Relaxed surfaces of HfZr3O (Pm-3m)

Miller indices refer to the conventional cell with roughly a = 4.6 Å. A slab's termination, or an adsorbate's site, needn't be the most stable one. Unless it was free, the lattice is the bulk crystal's, which may come from another functional.

A (100) slab with H added as an adsorbate (HHf4O4Zr12), relaxed in r2SCAN with the first 10 atoms held:
21
Lattice="4.5341 4.5341 0 -4.5341 4.5341 0 0 0 21.8011" pbc="T T F"
O -2.267 2.267 6.09
O 2.267 2.267 6.09
Zr 0 2.267 6.37
Zr -2.267 4.534 6.37
Zr 2.267 4.534 6.37
Zr 0 6.801 6.37
Hf 0 0 8.517
Zr -2.267 2.267 8.517
Zr 2.267 2.267 8.517
Hf 0 4.534 8.517
O -2.266 2.268 10.738
Zr 0.008 2.265 10.812
O 2.264 2.264 10.762
Zr -2.269 4.542 10.812
Zr 2.273 4.537 10.83
Zr 0.002 6.807 10.83
Hf -0.007 4.527 12.928
Zr -2.252 2.282 12.958
Zr 2.336 2.336 13.006
Hf 4.495 4.495 13.03
H 3.441 3.441 14.384

A (100) slab with H added as an adsorbate (HHf4O4Zr12), relaxed in r2SCAN with the first 10 atoms held:
21
Lattice="4.5341 4.5341 0 -4.5341 4.5341 0 0 0 21.8011" pbc="T T F"
O -2.267 2.267 6.09
O 2.267 2.267 6.09
Zr 0 2.267 6.37
Zr -2.267 4.534 6.37
Zr 2.267 4.534 6.37
Zr 0 6.801 6.37
Hf 0 0 8.517
Zr -2.267 2.267 8.517
Zr 2.267 2.267 8.517
Hf 0 4.534 8.517
O -2.266 2.267 10.747
O 2.266 2.267 10.747
Zr 0 2.267 10.831
Zr -2.267 4.534 10.832
Zr 2.267 4.534 10.832
Zr 0 6.801 10.843
Hf 0 0.004 12.969
Hf 0 4.53 12.969
Zr -2.256 6.801 12.997
Zr 2.256 6.801 12.997
H 0 2.267 13.052

A (100) slab with H added as an adsorbate (HHf4O4Zr12), relaxed in r2SCAN with the first 10 atoms held:
21
Lattice="4.5341 4.5341 0 -4.5341 4.5341 0 0 0 21.8011" pbc="T T F"
O -2.267 2.267 6.09
O 2.267 2.267 6.09
Zr 0 2.267 6.37
Zr -2.267 4.534 6.37
Zr 2.267 4.534 6.37
Zr 0 6.801 6.37
Hf 0 0 8.517
Zr -2.267 2.267 8.517
Zr 2.267 2.267 8.517
Hf 0 4.534 8.517
O -2.261 2.267 10.755
Zr 0 2.267 10.845
O 2.261 2.267 10.756
Zr -2.267 4.534 10.847
Zr 2.267 4.534 10.847
Zr 0 6.801 10.785
Hf -0.001 4.566 12.997
Zr -2.209 6.801 13.002
Zr 2.209 6.801 13.001
Hf -0.001 9.036 12.997
H 0.004 6.801 13.816

A (100) slab with Cl added as an adsorbate (ClHf4O4Zr12), relaxed in r2SCAN with the first 10 atoms held:
21
Lattice="4.5341 4.5341 0 -4.5341 4.5341 0 0 0 21.8011" pbc="T T F"
O -2.267 2.267 6.09
O 2.267 2.267 6.09
Zr 0 2.267 6.37
Zr -2.267 4.534 6.37
Zr 2.267 4.534 6.37
Zr 0 6.801 6.37
Hf 0 0 8.517
Zr -2.267 2.267 8.517
Zr 2.267 2.267 8.517
Hf 0 4.534 8.517
O -2.264 2.267 10.756
Zr 0 2.268 10.811
O 2.264 2.267 10.756
Zr -2.268 4.534 10.839
Zr 2.268 4.534 10.839
Zr 0 6.8 10.789
Hf 0 0.03 12.997
Hf 0 4.504 12.996
Zr -2.258 6.801 12.988
Zr 2.258 6.801 12.988
Cl 0 6.803 14.66

A (100) slab with Cl added as an adsorbate (ClHf4O4Zr12), relaxed in r2SCAN with the first 10 atoms held:
21
Lattice="4.5341 4.5341 0 -4.5341 4.5341 0 0 0 21.8011" pbc="T T F"
O -2.267 2.267 6.09
O 2.267 2.267 6.09
Zr 0 2.267 6.37
Zr -2.267 4.534 6.37
Zr 2.267 4.534 6.37
Zr 0 6.801 6.37
Hf 0 0 8.517
Zr -2.267 2.267 8.517
Zr 2.267 2.267 8.517
Hf 0 4.534 8.517
O 2.265 6.799 10.74
Zr 0.012 2.257 10.789
O 2.272 2.272 10.758
Zr -2.277 4.546 10.789
Zr 2.273 4.533 10.869
Zr -0.001 6.807 10.869
Hf -0.033 4.501 12.919
Hf 0.018 0.018 13.036
Zr -2.195 2.339 12.961
Zr 2.293 2.293 13.014
Cl 3.431 3.431 15.078
